Relaxed crystal structures

CoGaGe (Pnma), relaxed in r2SCAN:
{"group": "Pnma", "cell": {"a": 7.774, "b": 3.981, "c": 5.571}, "sites": [["Co", "4c", 0.1142, 0.25, 0.0045], ["Ga", "4c", 0.3778, 0.25, 0.7778], ["Ge", "4c", 0.3615, 0.25, 0.2543]]}

CoGaSn (Pnma), relaxed in r2SCAN:
{"group": "Pnma", "cell": {"a": 8.126, "b": 4.175, "c": 5.897}, "sites": [["Co", "4c", 0.1133, 0.25, -0.0136], ["Ga", "4c", 0.3541, 0.25, 0.7264], ["Sn", "4c", 0.3855, 0.25, 0.2103]]}

CoAlSi (Pnma), relaxed in r2SCAN:
{"group": "Pnma", "cell": {"a": 7.575, "b": 3.852, "c": 5.466}, "sites": [["Co", "4c", 0.1169, 0.25, 0.0177], ["Al", "4c", 0.3838, 0.25, 0.7902], ["Si", "4c", 0.3523, 0.25, 0.2777]]}

CoAlGe (Pnma), relaxed in r2SCAN:
{"group": "Pnma", "cell": {"a": 7.745, "b": 3.936, "c": 5.594}, "sites": [["Co", "4c", 0.1153, 0.25, 0.0102], ["Al", "4c", 0.3726, 0.25, 0.7703], ["Ge", "4c", 0.3631, 0.25, 0.2543]]}

CoInGe (Pnma), relaxed in r2SCAN:
{"group": "Pnma", "cell": {"a": 8.065, "b": 4.104, "c": 5.918}, "sites": [["Co", "4c", 0.1143, 0.25, 0.0245], ["In", "4c", 0.4024, 0.25, 0.8183], ["Ge", "4c", 0.3436, 0.25, 0.3011]]}

CoInSn (Pnma), relaxed in r2SCAN:
{"group": "Pnma", "cell": {"a": 8.546, "b": 4.39, "c": 6.192}, "sites": [["Co", "4c", 0.1137, 0.25, 0.006], ["In", "4c", 0.3815, 0.25, 0.7777], ["Sn", "4c", 0.362, 0.25, 0.258]]}
